Relaxed surfaces of InMgF5 (C2/c)

Miller indices refer to the conventional cell with roughly a = 8.0 Å, b = 7.6 Å, c = 7.7 Å, beta = 124.2°. A slab's termination, or an adsorbate's site, needn't be the most stable one. Unless it was free, the lattice is the bulk crystal's, which may come from another functional.

A (10-2) slab (60 F, 12 In and 12 Mg atoms), relaxed in r2SCAN with the first 28 atoms held:
84
Lattice="7.6671 0 0 0 13.4174 0 0 0 24.8704" pbc="T T F"
F 2.001 0.641 11.053
F 5.666 7.349 11.053
F 0.198 2.915 11.18
F 7.469 9.624 11.18
In 0 0.86 11.464
Mg 3.834 0.86 11.464
F 3.22 4.214 11.464
In 0 7.568 11.464
Mg 3.834 7.568 11.464
F 4.447 10.923 11.464
F 0.198 5.513 11.749
F 7.469 12.222 11.749
F 5.666 1.078 11.875
F 2.001 7.787 11.875
F 5.835 4.21 12.995
F 1.832 10.919 12.995
F 4.032 6.484 13.122
F 3.635 13.193 13.122
F 0.614 1.075 13.406
Mg 0 4.429 13.406
In 3.834 4.429 13.406
F 7.053 7.783 13.406
Mg 0 11.138 13.406
In 3.834 11.138 13.406
F 3.635 2.374 13.69
F 4.032 9.082 13.69
F 1.832 4.648 13.817
F 5.835 11.356 13.817
F 5.682 0.701 7.236
F 1.985 7.41 7.236
F 2.096 0.884 7.54
F 5.571 7.593 7.54
F 4.058 3.108 7.692
F 3.609 9.817 7.692
In 0.036 0.609 7.777
F 7.346 5.329 7.798
In 7.631 7.317 7.777
F 0.321 12.038 7.798
Mg 3.978 1.196 8.144
Mg 3.689 7.904 8.144
F 7.525 2.554 8.288
F 0.142 9.263 8.288
F 1.826 4.241 9.112
F 5.841 10.949 9.112
In 3.816 4.196 9.447
F 3.707 6.312 9.369
In 3.851 10.905 9.447
F 3.96 13.021 9.369
Mg 7.647 4.097 9.507
Mg 0.02 10.806 9.507
F 6.985 0.212 9.642
F 0.682 6.921 9.642
F 3.987 2.081 9.949
F 5.792 4.402 9.854
F 3.68 8.79 9.949
F 1.875 11.11 9.854
F 7.514 3.208 14.921
F 0.153 9.916 14.921
F 5.709 0.887 15.016
F 1.958 7.596 15.016
F 4.515 5.077 15.229
F 3.152 11.785 15.229
In 0.018 1.092 15.423
Mg 3.854 1.192 15.364
In 7.649 7.801 15.423
Mg 3.813 7.9 15.364
F 7.541 5.685 15.502
F 0.127 12.394 15.502
F 2.008 1.048 15.759
F 5.659 7.756 15.759
F 3.975 2.734 16.582
F 3.692 9.443 16.582
Mg 7.523 4.093 16.726
Mg 0.144 10.802 16.726
In 3.797 4.68 17.093
F 3.512 6.668 17.072
In 3.87 11.389 17.093
F 4.155 13.377 17.072
F 7.442 2.18 17.178
F 0.225 8.889 17.178
F 1.738 4.405 17.33
F 5.929 11.113 17.33
F 5.819 4.587 17.634
F 1.848 11.296 17.634

A (001) slab (40 F, 8 In and 8 Mg atoms), relaxed in r2SCAN with the first 22 atoms held:
56
Lattice="5.5862 0 0 0.6493 11.1535 0 0 0 27.1633" pbc="T T F"
F 3.04 5.387 11.722
F 3.364 10.964 11.722
In 1.624 1.533 11.979
Mg 4.58 4.321 11.979
In 1.949 7.109 11.979
Mg 4.904 9.898 11.979
F 0.534 3.255 12.235
F 0.858 8.832 12.235
F 0.274 0.531 13.211
F 0.599 6.108 13.211
F 2.858 1.852 13.582
F 3.182 7.429 13.582
F 4.327 4.355 13.953
F 4.652 9.932 13.953
F 1.593 4.254 14.928
F 1.917 9.831 14.928
Mg 0.293 0.277 15.185
In 3.249 3.065 15.185
Mg 0.618 5.853 15.185
In 3.573 8.642 15.185
F 4.905 1.876 15.441
F 5.23 7.453 15.441
F 0.598 5.804 6.726
F 1.403 1.313 7.593
F 5.052 9.793 7.685
In 0.082 0.024 8.469
F 4.125 1.436 8.508
In 0.452 5.692 8.642
F 1.831 4.089 8.721
F 4.534 7.16 8.761
F 2.325 9.857 8.798
Mg 2.468 2.315 8.934
Mg 3.988 8.941 9.147
F 0.954 1.304 10.025
F 1.449 6.954 9.976
F 5.336 10.2 10.123
F 5.14 4.735 10.193
F 3.082 2.617 10.864
F 3.63 8.416 11.097
F 1.887 1.421 16.08
F 2.355 7.294 16.292
F 5.762 5.346 16.974
F 6.218 10.995 17.045
F 3.867 9.266 17.144
F 3.401 3.617 17.174
Mg 1.296 1.128 18.02
F 0.459 2.816 18.216
Mg 2.74 7.839 18.229
In 4.769 4.458 18.507
F 3.482 6.124 18.547
F 3.027 0.456 18.55
F 1.021 8.63 18.557
In 5.145 10.131 18.712
F 0.293 0.24 19.497
F 3.842 8.813 19.566
F 4.893 4.363 20.427

A (20-3) slab (80 F, 16 In and 16 Mg atoms), relaxed in r2SCAN with the first 38 atoms held:
112
Lattice="10.7448 0 0 5.274 14.3249 0 0 0 24.7216" pbc="T T F"
F 7.847 2.785 10.533
F 5.111 9.947 10.533
F 5.253 4.149 10.86
F 13.263 11.311 10.86
F 10.064 0.397 11.063
F 7.329 7.56 11.063
F 11.15 6.4 11.266
F 8.414 13.563 11.266
F 10.125 3.655 11.593
F 7.39 10.817 11.593
Mg 2.613 0.998 11.712
In 11.99 4.579 11.712
Mg 10.622 8.16 11.712
In 9.254 11.742 11.712
F 3.109 5.503 11.83
F 11.119 12.666 11.83
F 2.085 2.758 12.158
F 10.095 9.92 12.158
F 5.906 1.599 12.361
F 13.916 8.761 12.361
F 7.982 5.01 12.564
F 5.246 12.172 12.564
F 5.388 6.374 12.891
F 13.397 13.536 12.891
Mg 8.762 3.346 13.01
In 7.394 6.927 13.01
Mg 6.026 10.509 13.01
In 15.403 14.09 13.01
F 1.39 0.319 13.128
F 9.4 7.481 13.128
F 9.541 1.683 13.455
F 6.806 8.845 13.455
F 11.617 5.094 13.658
F 8.882 12.256 13.658
F 4.693 3.935 13.862
F 12.702 11.097 13.862
F 3.669 1.189 14.189
F 11.678 8.351 14.189
F 10.465 10.041 7.44
F 2.357 2.938 7.517
F 10.321 4.307 7.567
F 1.384 0.318 7.651
F 11.891 6.78 7.689
F 7.685 11.305 7.675
In 12.246 4.741 7.916
In 9.598 11.846 8.009
F 9.236 13.848 7.961
F 4.943 2.201 8.397
Mg 11.409 8.582 8.371
F 13.173 9.405 8.403
Mg 3.068 1.281 8.453
F 9.827 1.827 8.726
F 7.046 8.914 8.698
F 3.167 5.146 8.986
F 11.33 12.18 8.996
F 5.95 6.126 9.051
In 7.737 7.052 9.133
F 9.645 7.863 9.11
F 14.152 13.334 9.126
In 15.979 14.304 9.1
F 8.639 5.248 9.399
Mg 9.477 3.496 9.537
Mg 6.77 10.676 9.544
F 6.091 12.457 9.537
F 11.55 4.011 9.745
F 8.967 10.944 9.788
F 6.609 0.39 9.954
F 1.616 1.058 9.993
F 3.823 7.547 10.01
In 5.851 2.246 10.292
Mg 4.414 5.779 10.345
F 11.763 8.796 10.33
Mg 12.547 12.993 10.338
In 13.873 9.428 10.38
F 3.887 1.614 10.474
In 5.5 2.119 14.343
F 7.424 3.096 14.32
F 4.682 10.072 14.258
Mg 12.09 12.829 14.349
Mg 4.229 5.697 14.386
In 13.516 9.284 14.432
F 6.208 0.263 14.725
F 3.405 7.349 14.712
F 6.751 11.195 14.708
F 8.158 6.564 14.932
Mg 1.998 0.615 15.013
F 5.328 14.227 15.135
Mg 9.996 7.797 15.224
F 9.312 9.582 15.179
F 9.648 3.825 15.337
F 1.38 2.374 15.638
In 11.634 4.377 15.572
F 2.844 4.836 15.625
In 8.667 11.531 15.628
F 10.656 12.075 15.595
F 5.637 5.885 15.718
F 13.467 13.099 15.708
F 10.935 6.238 16.026
F 7.982 13.501 15.994
Mg 5.511 10.347 16.228
F 5.997 2.663 16.294
Mg 7.881 3.17 16.255
F 14.231 9.723 16.33
F 8.689 1.502 16.671
In 7.144 6.781 16.747
F 6.032 8.469 16.778
F 4.937 12.034 16.938
In 14.868 13.926 16.881
F 8.932 7.66 17.052
F 7.426 10.761 17.055
F 7.714 4.859 17.251
F 10.399 0.225 18.527

A (110) slab (60 F, 12 In and 12 Mg atoms), relaxed in r2SCAN with the first 32 atoms held:
84
Lattice="7.814 0 0 3.169 10.161 0 0 0 29.4341" pbc="T T F"
Mg 3.169 1.483 12.201
Mg 7.076 1.483 12.201
Mg 4.753 6.564 12.201
Mg 8.66 6.564 12.201
F 0.79 2.46 13.022
F 6.281 7.54 13.022
F 4.697 2.16 13.282
F 5.186 5.068 13.274
F 2.374 7.241 13.282
F 10.678 10.149 13.274
F 2.736 0.214 13.534
F 8.228 5.294 13.534
F 2.8 4.134 14.314
F 8.291 9.215 14.314
In 4.753 3.671 14.717
In 8.66 3.671 14.717
In 6.338 8.751 14.717
In 10.245 8.751 14.717
F 6.707 3.208 15.12
F 4.384 8.288 15.12
F 1.279 2.048 15.9
F 6.771 7.128 15.9
F 7.133 0.101 16.152
F 4.321 2.274 16.16
F 4.81 5.182 16.152
F 9.812 7.354 16.16
F 8.717 4.882 16.412
F 6.395 9.963 16.412
Mg 0.846 0.778 17.233
Mg 4.753 0.778 17.233
Mg 2.431 5.859 17.233
Mg 6.338 5.859 17.233
F 8.407 8.071 7.841
F 5.026 8.259 7.951
F 3.299 3.741 8.139
Mg 6.693 7.446 8.132
F 6.56 5.614 8.227
F 4.954 0.494 8.35
F 2.427 0.955 8.629
Mg 4.003 2.066 8.787
F 5.722 2.943 8.855
F 10.744 9.944 9.11
F 2.366 6.698 9.196
In 8.902 9.195 9.539
F 8.656 3.949 9.566
In 4.84 9.49 9.628
In 2.739 4.814 9.756
F 6.785 8.616 9.788
In 6.65 4.39 9.9
F 4.745 5.317 10.499
F 3.436 2.707 10.635
F 7.275 6.055 10.942
F 5.686 0.629 11.047
F 4.348 8.02 11.015
F 1.693 0.681 11.195
F 8.98 8.164 11.251
F 6.607 3.181 11.527
F 2.338 5.353 11.663
F 7.169 1.988 17.771
F 2.899 4.161 17.907
F 7.814 6.66 18.239
F 3.696 9.339 18.184
F 3.821 6.713 18.387
F 8.328 9.483 18.419
F 2.232 1.287 18.492
F 6.071 4.635 18.799
F 4.762 2.025 18.935
In 2.857 2.952 19.535
F 5.891 8.887 19.647
In 6.768 2.528 19.678
In 7.836 8.013 19.806
F 8.665 3.393 19.868
In 3.774 8.308 19.895
F 7.141 0.644 20.238
F 9.746 7.559 20.325
F 3.785 4.399 20.579
Mg 5.503 5.276 20.647
F 7.079 6.387 20.805
F 4.553 6.848 21.084
F 2.947 1.728 21.207
F 6.208 3.601 21.295
Mg 5.983 10.057 21.302
F 7.65 9.244 21.483
F 4.269 9.432 21.593
